Relaxed structures from a DFT study of the intrinsic stacking fault on (111) in a random zinc-blende Ga0.5Al0.5As alloy

They can include metastable forms and reference structures, such as a clean host or a free molecule. Learned potentials proposed many of the starting structures, and made any amorphous part.

The alloy (36 Al, 72 As and 36 Ga atoms), relaxed in r2SCAN:
144
Lattice="12.0372 -6.9497 0 0 13.8994 0 2.0062 1.1583 19.6872" pbc="T T T"
Al 8.027 -2.315 0.401
Ga 12.04 -2.316 0.403
Ga 2.009 1.16 0.402
Ga 6.016 1.164 0.396
Ga 10.033 1.161 0.4
Ga 4.009 4.628 0.402
Al 8.028 4.635 0.403
Ga 12.043 4.631 0.4
Al 2.007 8.107 0.398
Al 6.019 8.106 0.401
Al 10.037 8.109 0.405
Al 4.011 11.583 0.397
As 8.023 -2.314 2.858
As 12.036 -2.315 2.86
As 2.008 1.155 2.858
As 6.018 1.158 2.856
As 10.03 1.158 2.859
As 4.013 4.633 2.859
As 8.023 4.636 2.858
As 12.037 4.632 2.857
As 2.005 8.106 2.855
As 6.019 8.109 2.858
As 10.03 8.108 2.859
As 4.012 11.583 2.855
Ga 12.043 -4.634 3.679
Al 6.016 -1.157 3.683
Al 10.029 -1.158 3.683
Ga 4.01 2.316 3.679
Al 8.023 2.32 3.68
Ga 12.042 2.317 3.681
Ga 2.008 5.79 3.682
Al 6.016 5.793 3.685
Al 10.033 5.791 3.685
Ga 4.006 9.266 3.684
Al 8.024 9.271 3.686
Ga 2.005 12.738 3.681
As 12.04 -4.632 6.148
As 6.019 -1.158 6.148
As 10.034 -1.16 6.149
As 4.012 2.317 6.149
As 8.025 2.316 6.146
As 12.035 2.315 6.149
As 2.006 5.792 6.15
As 6.019 5.791 6.15
As 10.029 5.789 6.149
As 2.007 12.743 6.148
As 4.012 9.268 6.15
As 8.025 9.267 6.151
Ga 8.027 -2.315 6.983
Al 12.039 -2.319 6.973
Ga 2.005 1.159 6.975
Ga 6.018 1.158 6.976
Al 10.029 1.155 6.975
Ga 4.011 4.636 6.978
Al 8.022 4.63 6.976
Ga 12.041 4.632 6.975
Ga 2.006 8.109 6.974
Al 6.017 8.107 6.974
Al 10.035 8.109 6.972
Al 4.012 11.584 6.973
As 8.028 -2.316 9.448
As 12.039 -2.318 9.441
As 2.003 1.159 9.443
As 6.02 1.159 9.443
As 10.031 1.157 9.442
As 4.011 4.637 9.444
As 8.022 4.635 9.441
As 12.035 4.631 9.442
As 2.008 8.108 9.443
As 6.02 8.11 9.441
As 10.035 8.109 9.44
As 4.011 11.582 9.437
Ga 12.035 -4.631 10.269
Al 6.015 -1.159 10.256
Ga 10.037 -1.159 10.267
Al 4.013 2.317 10.256
Al 8.025 2.321 10.26
Ga 12.037 2.313 10.263
Ga 2.003 5.794 10.263
Ga 6.017 5.794 10.267
Al 10.029 5.791 10.258
Al 4.015 9.269 10.261
Ga 8.029 9.266 10.265
Al 2.004 12.738 10.255
As 12.038 -4.634 12.725
As 6.02 -1.156 12.714
As 10.031 -1.157 12.724
As 4.014 2.315 12.714
As 8.026 2.315 12.716
As 12.038 2.318 12.72
As 2.006 5.792 12.721
As 6.017 5.792 12.723
As 10.032 5.792 12.715
As 4.012 9.266 12.716
As 8.024 9.264 12.722
As 2.008 12.742 12.715
Al 10.027 -3.474 13.536
Ga 4.014 -0.003 13.539
Al 8.023 0.001 13.538
Al 12.037 0.003 13.534
Al 2.01 3.472 13.536
Ga 6.021 3.472 13.536
Ga 10.03 3.477 13.537
Al 8.026 6.945 13.538
Ga 12.04 6.945 13.537
Al 4.009 6.951 13.537
Ga 2.008 10.428 13.537
Ga 6.015 10.429 13.537
As 10.029 -3.475 15.994
As 4.013 0 15.993
As 8.026 0 15.995
As 12.034 0 15.993
As 2.003 3.474 15.994
As 6.014 3.474 15.993
As 10.032 3.474 15.995
As 4.01 6.947 15.994
As 8.022 6.948 15.994
As 12.036 6.949 15.996
As 2.005 10.424 15.993
As 6.019 10.42 15.995
Ga 8.021 -2.314 16.813
Al 12.036 -2.314 16.816
Al 2.007 1.157 16.811
Ga 6.022 1.158 16.812
Ga 10.029 1.161 16.816
Al 4.007 4.632 16.812
Ga 8.022 4.626 16.81
Al 12.039 4.633 16.811
Ga 2.002 8.108 16.813
Al 6.015 8.101 16.815
Al 10.027 8.107 16.813
Ga 4.014 11.583 16.805
As 8.026 -2.316 19.271
As 12.04 -2.316 19.271
As 2.009 1.158 19.269
As 6.02 1.159 19.269
As 10.032 1.161 19.272
As 4.012 4.633 19.268
As 8.027 4.636 19.269
As 12.039 4.635 19.268
As 2.007 8.109 19.271
As 6.019 8.108 19.271
As 10.035 8.109 19.27
As 4.016 11.582 19.265

The alloy (36 Al, 72 As and 36 Ga atoms), relaxed in r2SCAN:
144
Lattice="12.0372 -6.9497 0 0 13.8994 0 -2.0062 1.1583 19.6872" pbc="T T T"
Al 10.035 -5.79 0.405
Al 8.025 -2.315 0.402
Ga 2.007 1.159 0.402
Ga 6.014 1.164 0.397
Ga 10.031 1.161 0.399
Ga 0.001 4.634 0.403
Ga 4.007 4.628 0.401
Al 8.025 4.635 0.404
Al 2.004 8.107 0.398
Al 6.016 8.106 0.401
Ga 0.004 11.581 0.401
Al 4.008 11.583 0.397
As 10.032 -5.791 2.859
As 4.014 -2.317 2.855
As 8.025 -2.314 2.859
As 2.008 1.154 2.858
As 6.021 1.157 2.857
As 10.031 1.158 2.858
As -0.001 4.633 2.859
As 4.015 4.633 2.857
As 8.025 4.636 2.858
As 2.006 8.106 2.855
As 6.021 8.109 2.858
As 0.001 11.583 2.858
Al 8.027 -4.63 3.686
Al 6.015 -1.159 3.685
Al 10.033 -1.156 3.684
Ga 0.006 2.316 3.682
Ga 4.01 2.315 3.677
Al 8.027 2.322 3.68
Ga 2.005 5.787 3.679
Al 6.019 5.794 3.685
Al 10.032 5.794 3.683
Ga 0.002 9.265 3.68
Ga 4.008 9.267 3.685
Ga 2.009 12.737 3.681
As 8.028 -4.63 6.15
As 6.022 -1.16 6.15
As 4.015 2.315 6.146
As 8.024 2.316 6.148
As 2.007 5.79 6.147
As 6.016 5.79 6.149
As 10.031 5.794 6.148
As -0.002 9.268 6.148
As 2.005 12.738 6.149
As 10.031 -1.156 6.151
As 0.001 2.317 6.15
As 4.012 9.265 6.151
Ga 10.032 -5.79 6.98
Ga 4.014 -2.316 6.977
Al 8.028 -2.317 6.978
Ga 2.009 1.157 6.971
Al 6.019 1.154 6.975
Ga 10.031 1.16 6.981
Ga 0.001 4.636 6.978
Al 4.009 4.629 6.972
Ga 8.027 4.632 6.979
Al 2.002 8.107 6.968
Al 6.024 8.11 6.974
Al -0.004 11.584 6.973
As 10.027 -5.789 9.446
As 4.014 -2.317 9.444
As 8.026 -2.317 9.444
As 2.008 1.157 9.44
As 6.016 1.157 9.442
As 10.032 1.16 9.447
As -0.001 4.637 9.445
As 4.009 4.634 9.438
As 8.021 4.631 9.444
As 2.007 8.109 9.437
As 6.02 8.109 9.441
As -0.001 11.582 9.438
Ga 8.021 -4.631 10.27
Ga 6.022 -1.16 10.266
Ga 10.028 -1.156 10.264
Al 0.001 2.317 10.255
Al 4.011 2.32 10.259
Ga 8.022 2.313 10.264
Ga 2.004 5.794 10.266
Al 6.014 5.791 10.259
Al 10.029 5.789 10.255
Al 0.004 9.269 10.261
Ga 4.014 9.266 10.264
Al 2.003 12.74 10.256
As 2.007 -1.156 12.714
As 6.016 -1.157 12.724
As 10.03 -1.158 12.722
As 0.001 2.315 12.714
As 4.012 2.315 12.715
As 8.024 2.318 12.72
As 2.004 5.792 12.723
As 6.018 5.791 12.715
As 10.032 5.792 12.714
As -0.001 9.266 12.716
As 4.01 9.265 12.722
As 8.024 9.265 12.725
Al 10.035 -3.478 13.536
Al 4.01 0.002 13.539
Al 8.024 0.002 13.535
Ga 2.009 3.472 13.536
Ga 6.016 3.476 13.537
Ga 10.033 3.478 13.537
Al 4.013 6.945 13.537
Ga 8.026 6.944 13.537
Al -0.003 6.951 13.537
Ga 2.002 10.429 13.537
Al 6.014 10.425 13.536
Ga 0.002 13.896 13.539
As 6.02 -3.475 15.994
As 10.031 -3.476 15.994
As 0.003 0 15.993
As 4.017 0 15.995
As 8.024 0 15.993
As 2.005 3.474 15.993
As 6.023 3.474 15.995
As 10.032 3.474 15.993
As 0.001 6.947 15.994
As 4.012 6.948 15.993
As 8.027 6.95 15.996
As 2.01 10.42 15.995
Al 10.034 -5.793 16.811
Ga 4.011 -2.314 16.813
Al 8.026 -2.314 16.816
Ga 2.012 1.158 16.812
Ga 6.019 1.162 16.816
Ga 10.029 1.158 16.813
Al -0.003 4.632 16.811
Ga 4.011 4.626 16.81
Al 8.029 4.633 16.811
Al 2.005 8.102 16.814
Al 6.017 8.106 16.813
Ga 0.004 11.583 16.805
As 10.031 -5.791 19.269
As 4.011 -2.316 19.272
As 8.024 -2.316 19.271
As 2.004 1.159 19.27
As 6.016 1.161 19.272
As 10.029 1.159 19.271
As -0.003 4.632 19.268
As 4.012 4.635 19.268
As 8.024 4.636 19.268
As 2.004 8.108 19.27
As 6.02 8.109 19.271
As 0 11.582 19.265

The alloy (36 Al, 72 As and 36 Ga atoms), relaxed in r2SCAN:
144
Lattice="12.0372 -6.9497 0 0 13.8994 0 0 -2.3166 19.6871" pbc="T T T"
Al 10.036 -5.792 0.406
Al 4.009 -2.319 0.397
Al 8.026 -2.317 0.401
Ga 2.008 1.157 0.403
Ga 6.015 1.162 0.396
Ga 10.032 1.159 0.399
Ga 0.002 4.631 0.402
Ga 4.009 4.626 0.402
Al 8.027 4.633 0.404
Al 2.005 8.105 0.398
Al 6.018 8.104 0.401
Ga 0.005 11.579 0.4
As 10.032 -5.79 2.86
As 4.012 -2.316 2.855
As 8.024 -2.313 2.858
As 12.036 -2.315 2.859
As 2.007 1.155 2.859
As 6.019 1.159 2.856
As 10.03 1.159 2.858
As 4.014 4.635 2.858
As 8.024 4.638 2.859
As 2.005 8.108 2.855
As 6.02 8.11 2.858
As 0.001 11.584 2.858
Al 8.024 -4.629 3.686
Ga 2.007 -1.163 3.683
Al 6.014 -1.158 3.683
Al 10.032 -1.155 3.683
Ga 0.007 2.319 3.682
Ga 4.009 2.316 3.677
Al 8.025 2.321 3.68
Ga 2.005 5.789 3.679
Al 6.018 5.796 3.686
Al 10.034 5.793 3.685
Ga 0.001 9.268 3.679
Ga 4.01 9.268 3.684
As 6.021 -1.159 6.148
As 10.031 -1.159 6.149
As 4.014 2.316 6.147
As 8.022 2.316 6.147
As 2.006 5.791 6.147
As 10.034 5.792 6.149
As -0.001 9.27 6.147
As 8.028 -4.633 6.151
As 2.006 -1.158 6.151
As 0 2.318 6.15
As 6.018 5.79 6.15
As 4.012 9.265 6.15
Al 10.033 -5.794 6.975
Ga 4.013 -2.317 6.974
Al 8.025 -2.318 6.979
Ga 2.008 1.162 6.975
Al 6.016 1.155 6.973
Ga 10.033 1.159 6.977
Ga 0.001 4.634 6.978
Al 4.01 4.632 6.972
Al 8.029 4.634 6.975
Al 2.002 8.107 6.969
Ga 6.021 8.11 6.98
Ga 0 11.583 6.979
As 10.033 -5.793 9.442
As 4.014 -2.317 9.442
As 8.024 -2.318 9.444
As 2.005 1.162 9.443
As 6.016 1.16 9.439
As 10.028 1.156 9.443
As 0.001 4.633 9.446
As 4.013 4.633 9.44
As 8.027 4.633 9.442
As 12.034 4.634 9.446
As 2.005 8.106 9.435
As 6.021 8.108 9.446
Ga 8.03 -4.635 10.266
Ga 12.035 -4.632 10.263
Al 2.007 -1.158 10.255
Al 6.018 -1.154 10.259
Ga 10.03 -1.162 10.263
Ga 4.011 2.318 10.266
Al 8.022 2.316 10.259
Al 12.036 2.313 10.255
Al 2.009 5.794 10.261
Ga 6.021 5.79 10.265
Ga 10.028 5.793 10.27
Al 4.008 9.264 10.256
As 8.024 -4.633 12.724
As 2.008 -1.161 12.714
As 6.018 -1.16 12.715
As 10.032 -1.157 12.72
As 0 2.315 12.721
As 4.01 2.316 12.723
As 8.025 2.316 12.716
As 2.006 5.79 12.716
As 6.017 5.789 12.722
As 10.031 5.79 12.725
As 0.001 9.266 12.715
As 4.013 9.267 12.714
Al 6.016 -3.474 13.538
Al 10.031 -3.473 13.534
Al 0.004 -0.004 13.536
Ga 4.015 -0.003 13.537
Ga 8.023 0.001 13.538
Al 2.003 3.476 13.537
Al 6.019 3.469 13.538
Ga 10.033 3.469 13.537
Al 8.021 6.95 13.536
Ga 0.002 6.952 13.538
Ga 4.009 6.954 13.537
Ga 2.008 10.421 13.538
As 12.036 -6.948 15.994
As 6.021 -3.472 15.994
As 10.029 -3.472 15.992
As 4.009 0.002 15.993
As 8.028 0.002 15.995
As 2.005 3.475 15.994
As 6.017 3.476 15.993
As 10.031 3.478 15.996
As 4.015 6.948 15.995
As 0 6.952 15.993
As 8.025 6.952 15.994
As 2.008 10.428 15.993
Al 10.031 -5.787 16.816
Ga 4.017 -2.316 16.812
Ga 8.024 -2.311 16.816
Ga 12.034 -2.315 16.813
Al 2.003 1.16 16.812
Ga 6.017 1.153 16.81
Al 10.034 1.16 16.811
Al 4.01 4.629 16.815
Al 8.022 4.634 16.813
Ga 2.009 8.11 16.805
Ga 6.016 8.113 16.813
Al 0.002 11.584 16.811
As 10.032 -5.794 19.271
As 4.012 -2.319 19.27
As 8.024 -2.317 19.272
As 2.005 1.155 19.268
As 6.02 1.158 19.268
As 10.031 1.158 19.268
As -0.001 4.631 19.271
As 4.012 4.631 19.27
As 8.028 4.632 19.271
As 2.007 8.104 19.265
As 6.018 8.106 19.272
As 0.001 11.581 19.269

The alloy (36 Al, 72 As and 36 Ga atoms), relaxed in r2SCAN:
144
Lattice="12.0372 -6.9497 0 0 13.8994 0 -2.0062 1.1583 19.6873" pbc="T T T"
Al 10.036 -5.791 0.408
Al 8.027 -2.317 0.403
Ga 2.009 1.158 0.403
Ga 6.016 1.162 0.4
Ga 10.033 1.159 0.4
Ga 0.002 4.631 0.404
Ga 4.008 4.626 0.405
Al 8.028 4.634 0.406
Al 2.006 8.105 0.402
Al 6.018 8.105 0.402
Ga 0.006 11.58 0.404
Al 4.011 11.582 0.398
As 10.028 -5.789 2.864
As 4.01 -2.316 2.856
As 8.021 -2.312 2.861
As 2.006 1.156 2.858
As 6.017 1.16 2.861
As 10.029 1.159 2.858
As -0.004 4.634 2.86
As 4.011 4.634 2.862
As 8.023 4.638 2.861
As 2.003 8.106 2.86
As 6.018 8.11 2.859
As -0.001 11.582 2.861
Al 8.021 -4.627 3.682
Al 6.011 -1.158 3.679
Al 10.03 -1.156 3.678
Ga 0.005 2.316 3.677
Ga 4.007 2.316 3.676
Al 8.025 2.323 3.676
Ga 2.002 5.788 3.677
Al 6.016 5.795 3.681
Al 10.033 5.793 3.68
Ga 0 9.265 3.678
Ga 4.008 9.267 3.68
Ga 2.005 12.74 3.677
As 8.027 -4.632 6.137
As 6.022 -1.154 6.135
As 10.029 -1.159 6.134
As -0.004 2.318 6.135
As 4.017 2.318 6.134
As 8.024 2.315 6.133
As 2.009 5.791 6.134
As 6.019 5.791 6.137
As 10.031 5.793 6.136
As 0.003 9.265 6.135
As 4.012 9.264 6.137
As 2.007 12.738 6.134
Ga 6.016 -3.472 6.961
Al 10.028 -3.47 6.964
Ga 0.005 0.001 6.955
Ga 4.01 0 6.957
Al 8.028 0.003 6.964
Ga 2.005 3.472 6.954
Al 6.023 3.476 6.963
Ga 10.032 3.472 6.96
Ga 0 6.945 6.958
Al 4.014 6.949 6.961
Al 8.024 6.953 6.965
Al 2.009 10.424 6.961
As 10.03 -3.475 9.429
As 0.004 0 9.425
As 4.012 0.002 9.425
As 8.027 0.002 9.429
As 2.009 3.473 9.424
As 6.023 3.478 9.427
As 10.033 3.474 9.427
As -0.002 6.947 9.426
As 4.012 6.948 9.427
As 8.023 6.954 9.429
As 2.007 10.422 9.425
As 6.016 10.424 9.429
Al 4.02 2.32 10.248
Al 10.031 5.795 10.245
Al 2.009 12.737 10.248
Ga 8.022 -4.629 10.26
Ga 6.02 -1.157 10.252
Ga 10.03 -1.159 10.258
Al 0.002 2.317 10.25
Ga 8.028 2.318 10.26
Ga 2.003 5.788 10.253
Al 6.021 5.793 10.257
Al 0.001 9.265 10.25
Ga 4.011 9.264 10.26
As 2.006 -1.158 12.716
As 6.016 -1.156 12.72
As 10.03 -1.161 12.723
As 0.005 2.312 12.718
As 4.016 2.318 12.715
As 8.026 2.322 12.725
As 2.003 5.788 12.721
As 6.021 5.792 12.721
As 10.035 5.793 12.716
As -0.001 9.266 12.717
As 4.006 9.264 12.725
As 8.023 9.264 12.725
Al 10.035 -3.481 13.536
Al 4.01 0.003 13.536
Al 8.023 0.003 13.533
Ga 2.011 3.471 13.542
Ga 6.018 3.478 13.546
Ga 10.034 3.48 13.544
Al -0.004 6.95 13.536
Al 4.011 6.943 13.537
Ga 8.029 6.945 13.543
Ga 1.999 10.429 13.545
Al 6.012 10.426 13.534
Ga 0.003 13.895 13.546
As 6.017 -3.474 15.993
As 10.028 -3.476 15.994
As 0.002 0.001 16
As 4.015 0.001 15.994
As 8.022 0.001 15.992
As 2.004 3.475 15.998
As 6.021 3.476 16.001
As 10.031 3.475 15.998
As -0.002 6.948 15.993
As 4.009 6.949 15.995
As 8.025 6.952 16.001
As 2.007 10.42 16.001
Al 10.033 -5.791 16.814
Ga 4.01 -2.312 16.814
Al 8.023 -2.314 16.816
Ga 2.012 1.158 16.815
Ga 6.017 1.161 16.819
Ga 10.027 1.157 16.814
Al -0.005 4.633 16.812
Ga 4.01 4.628 16.815
Al 8.028 4.634 16.815
Al 2.002 8.101 16.818
Al 6.014 8.108 16.814
Ga 0.003 11.583 16.811
As 10.033 -5.793 19.272
As 4.013 -2.318 19.273
As 8.026 -2.319 19.272
As 2.008 1.158 19.272
As 6.019 1.159 19.274
As 10.032 1.156 19.272
As 0 4.631 19.268
As 4.015 4.634 19.273
As 8.027 4.634 19.271
As 2.006 8.106 19.273
As 6.023 8.108 19.272
As 0.003 11.579 19.27

The alloy (36 Al, 72 As and 36 Ga atoms), relaxed in r2SCAN:
144
Lattice="12.0372 -6.9497 0 0 13.8994 0 0 -2.3166 19.6873" pbc="T T T"
Al 10.035 -5.789 0.408
Al 4.01 -2.316 0.398
Al 8.026 -2.314 0.402
Ga 2.007 1.16 0.403
Ga 6.015 1.164 0.4
Ga 10.032 1.161 0.401
Ga 0.002 4.633 0.404
Ga 4.007 4.628 0.405
Al 8.027 4.636 0.406
Al 2.005 8.107 0.402
Al 6.017 8.107 0.402
Ga 0.005 11.582 0.404
As 10.03 -5.792 2.864
As 4.011 -2.319 2.856
As 8.023 -2.315 2.86
As 12.036 -2.319 2.86
As 2.007 1.153 2.858
As 6.019 1.157 2.861
As 10.03 1.157 2.859
As 4.013 4.632 2.862
As 8.025 4.635 2.861
As 2.005 8.103 2.86
As 6.019 8.107 2.859
As 0.001 11.58 2.861
Al 8.022 -4.63 3.681
Ga 2.007 -1.161 3.678
Al 6.013 -1.16 3.679
Al 10.032 -1.158 3.678
Ga 0.006 2.314 3.677
Ga 4.008 2.314 3.675
Al 8.026 2.321 3.676
Ga 2.004 5.786 3.678
Al 6.017 5.793 3.681
Al 10.035 5.791 3.68
Ga 0.001 9.263 3.678
Ga 4.009 9.266 3.68
As 8.027 -4.632 6.137
As 12.033 -4.632 6.135
As 2.005 -1.159 6.135
As 6.021 -1.152 6.134
As 10.029 -1.158 6.134
As 4.016 2.319 6.134
As 8.023 2.317 6.134
As 2.008 5.79 6.135
As 6.02 5.791 6.136
As 10.031 5.795 6.136
As 0.002 9.267 6.135
As 4.01 9.265 6.136
Ga 6.017 -3.472 6.959
Al 10.03 -3.471 6.963
Ga 0.002 0.003 6.959
Ga 4.008 0.004 6.956
Al 8.029 0.004 6.965
Ga 12.035 -0.002 6.956
Ga 2.004 3.468 6.955
Al 6.02 3.478 6.964
Ga 10.033 3.477 6.96
Al 4.016 6.948 6.96
Al 8.023 6.952 6.964
Al 2.008 10.426 6.96
As 6.019 -3.474 9.427
As 10.032 -3.473 9.429
As 0 0 9.427
As 4.014 0 9.425
As 8.031 0.004 9.427
As 2.004 3.472 9.425
As 6.017 3.474 9.429
As 10.031 3.478 9.428
As 0.001 6.95 9.426
As 4.013 6.947 9.425
As 8.022 6.95 9.43
As 2.01 10.424 9.425
Al 6.026 -1.154 10.246
Al 2.007 5.789 10.249
Al 0 9.269 10.247
Ga 8.026 -4.633 10.256
Ga 12.035 -4.635 10.254
Al 2.009 -1.158 10.251
Ga 10.034 -1.157 10.26
Ga 4.008 2.315 10.254
Al 8.027 2.319 10.254
Ga 6.017 5.79 10.263
Ga 10.029 5.795 10.255
Al 4.015 9.261 10.25
As 8.023 -4.631 12.722
As 12.036 -4.637 12.721
As 2.011 -1.163 12.718
As 6.022 -1.157 12.714
As 10.033 -1.154 12.725
As 4.01 2.313 12.721
As 8.028 2.318 12.72
As 2.005 5.791 12.716
As 6.012 5.789 12.727
As 10.03 5.788 12.722
As 0.003 9.267 12.717
As 4.013 9.266 12.717
Al 6.016 -3.472 13.537
Al 10.031 -3.473 13.533
Al 0.004 -0.006 13.535
Ga 4.017 -0.004 13.542
Ga 8.025 0.003 13.544
Al 2.002 3.474 13.535
Al 6.018 3.467 13.538
Ga 10.036 3.47 13.544
Al 8.02 6.95 13.534
Ga 0.004 6.954 13.544
Ga 4.005 6.954 13.545
Ga 2.009 10.42 13.546
As 12.035 -6.951 15.994
As 6.022 -3.474 15.994
As 10.029 -3.475 15.992
As 4.01 -0.001 15.998
As 8.027 0 16
As 2.004 3.472 15.993
As 6.016 3.473 15.995
As 10.031 3.476 16.002
As 0.001 6.949 15.998
As 4.013 6.945 16.001
As 8.024 6.95 15.993
As 2.008 10.425 16
Al 10.03 -5.789 16.816
Ga 4.018 -2.317 16.815
Ga 8.024 -2.314 16.818
Ga 12.034 -2.318 16.815
Al 2.001 1.158 16.812
Ga 6.017 1.152 16.815
Al 10.034 1.159 16.815
Al 4.009 4.625 16.817
Al 8.021 4.633 16.815
Ga 2.009 8.108 16.811
Ga 6.017 8.112 16.813
Al 0.002 11.583 16.815
As 10.031 -5.791 19.272
As 4.012 -2.314 19.272
As 8.023 -2.313 19.274
As 2.004 1.159 19.268
As 6.019 1.162 19.273
As 10.031 1.162 19.271
As -0.001 4.634 19.272
As 4.011 4.633 19.273
As 8.027 4.636 19.273
As 2.007 8.107 19.27
As 6.018 8.11 19.272
As 0 11.584 19.272

The alloy (36 Al, 72 As and 36 Ga atoms), relaxed in r2SCAN:
144
Lattice="12.0372 -6.9497 0 0 13.8994 0 2.0062 1.1583 19.6874" pbc="T T T"
Al 8.025 -2.317 0.402
Ga 12.038 -2.319 0.404
Ga 2.006 1.158 0.403
Ga 6.013 1.162 0.4
Ga 10.03 1.159 0.4
Ga 4.006 4.626 0.405
Al 8.026 4.634 0.405
Ga 12.041 4.63 0.404
Al 2.004 8.105 0.402
Al 6.015 8.105 0.402
Al 10.034 8.108 0.408
Al 4.008 11.582 0.399
As 8.025 -2.312 2.86
As 12.037 -2.316 2.86
As 2.009 1.156 2.858
As 6.02 1.16 2.86
As 10.031 1.159 2.858
As 4.014 4.634 2.862
As 8.026 4.638 2.861
As 12.04 4.633 2.861
As 2.007 8.106 2.86
As 6.02 8.11 2.859
As 10.032 8.11 2.864
As 4.013 11.583 2.856
Ga 12.045 -4.634 3.677
Al 6.014 -1.158 3.678
Al 10.033 -1.156 3.678
Ga 4.009 2.316 3.676
Al 8.027 2.323 3.676
Ga 12.039 2.315 3.677
Ga 2.005 5.788 3.678
Al 6.019 5.795 3.68
Al 10.036 5.793 3.68
Ga 4.01 9.268 3.681
Al 8.024 9.272 3.681
Ga 2.008 12.74 3.678
As 12.033 -4.632 6.135
As 6.021 -1.154 6.134
As 10.029 -1.159 6.135
As 4.015 2.318 6.135
As 8.023 2.315 6.133
As 12.039 2.315 6.135
As 2.006 5.79 6.135
As 6.018 5.79 6.136
As 10.03 5.794 6.136
As 4.009 9.264 6.138
As 8.027 9.267 6.137
As 2.004 12.738 6.135
Al 10.03 -3.472 6.963
Ga 4.008 0.001 6.954
Al 8.029 0.002 6.965
Ga 12.036 -0.002 6.958
Ga 2.002 3.471 6.956
Al 6.021 3.478 6.963
Ga 10.034 3.473 6.958
Al 4.014 6.946 6.96
Al 8.021 6.951 6.965
Ga 12.04 6.953 6.958
Al 2.005 10.424 6.962
Ga 6.017 10.426 6.959
As 10.03 -3.475 9.429
As 4.014 0 9.424
As 8.028 0.001 9.427
As 12.037 0.001 9.427
As 2.005 3.473 9.426
As 6.022 3.475 9.427
As 10.034 3.478 9.426
As 4.01 6.947 9.426
As 8.022 6.95 9.429
As 12.039 6.954 9.426
As 2.007 10.425 9.427
As 6.016 10.422 9.427
Al 6.022 -1.161 10.246
Al 4.016 2.317 10.25
Al 10.034 5.795 10.249
Al 2.007 12.744 10.248
Ga 12.036 -4.631 10.257
Ga 10.035 -1.16 10.258
Al 8.031 2.319 10.251
Ga 12.037 2.318 10.256
Ga 2.003 5.788 10.252
Ga 6.016 5.791 10.262
Al 4.011 9.263 10.253
Ga 8.022 9.267 10.259
As 12.036 -4.636 12.723
As 6.019 -1.158 12.715
As 10.03 -1.156 12.724
As 4.017 2.312 12.717
As 8.03 2.319 12.717
As 12.039 2.321 12.723
As 2.004 5.788 12.719
As 6.017 5.789 12.726
As 10.035 5.793 12.716
As 4.012 9.267 12.718
As 8.018 9.265 12.724
As 2.01 12.744 12.718
Al 10.026 -3.475 13.534
Ga 4.016 -0.004 13.546
Al 8.022 0.003 13.536
Al 12.038 0.003 13.533
Al 2.011 3.469 13.535
Ga 6.023 3.47 13.543
Ga 10.033 3.48 13.545
Al 8.026 6.944 13.537
Ga 12.042 6.945 13.544
Al 4.008 6.95 13.536
Ga 2.009 10.43 13.543
Ga 6.013 10.43 13.545
As 10.031 -3.474 15.993
As 4.015 0.001 16
As 8.028 0.001 15.994
As 12.036 0.001 15.992
As 2.005 3.474 15.994
As 6.017 3.474 15.998
As 10.035 3.476 16.001
As 4.011 6.948 15.993
As 8.024 6.949 15.994
As 12.038 6.952 16.002
As 2.007 10.425 15.998
As 6.021 10.421 16.001
Ga 8.023 -2.312 16.814
Al 12.037 -2.314 16.816
Al 2.009 1.159 16.814
Ga 6.025 1.157 16.816
Ga 10.03 1.161 16.818
Al 4.008 4.633 16.812
Ga 8.023 4.627 16.814
Al 12.041 4.635 16.815
Ga 2.003 8.108 16.815
Al 6.016 8.1 16.817
Al 10.027 8.108 16.815
Ga 4.015 11.583 16.811
As 8.023 -2.318 19.273
As 12.035 -2.319 19.272
As 2.005 1.157 19.272
As 6.017 1.158 19.273
As 10.028 1.159 19.273
As 4.009 4.631 19.269
As 8.024 4.634 19.272
As 12.036 4.634 19.271
As 2.004 8.106 19.273
As 6.015 8.105 19.273
As 10.032 8.108 19.273
As 4.012 11.579 19.27
